Relaxed crystal structures

Cs3BiTe3 (Cmc21), relaxed in PBE:
{"group": "Cmc2_1", "cell": {"a": 15.623, "b": 11.386, "c": 9.048}, "sites": [["Cs", "4a", 0, 0.3479, 0.452], ["Cs", "8b", 0.1898, 0.9868, 0.9329], ["Bi", "4a", 0, 0.3036, 0.9443], ["Te", "8b", 0.149, 0.2821, 0.1362], ["Te", "4a", 0, 0.1083, 0.7385]]}

Cs3BiTe4 (Cmc21), relaxed in PBE:
{"group": "Cmc2_1", "cell": {"a": 12.694, "b": 13.875, "c": 9.358}, "sites": [["Cs", "4a", 0, 0.2935, 0.452], ["Cs", "8b", 0.2254, 0.9709, 0.9702], ["Bi", "4a", 0, 0.2426, -0.0415], ["Te", "8b", 0.1848, 0.2281, 0.132], ["Te", "4a", 0, 0.4238, 0.8095], ["Te", "4a", 0, 0.09, 0.7523]]}
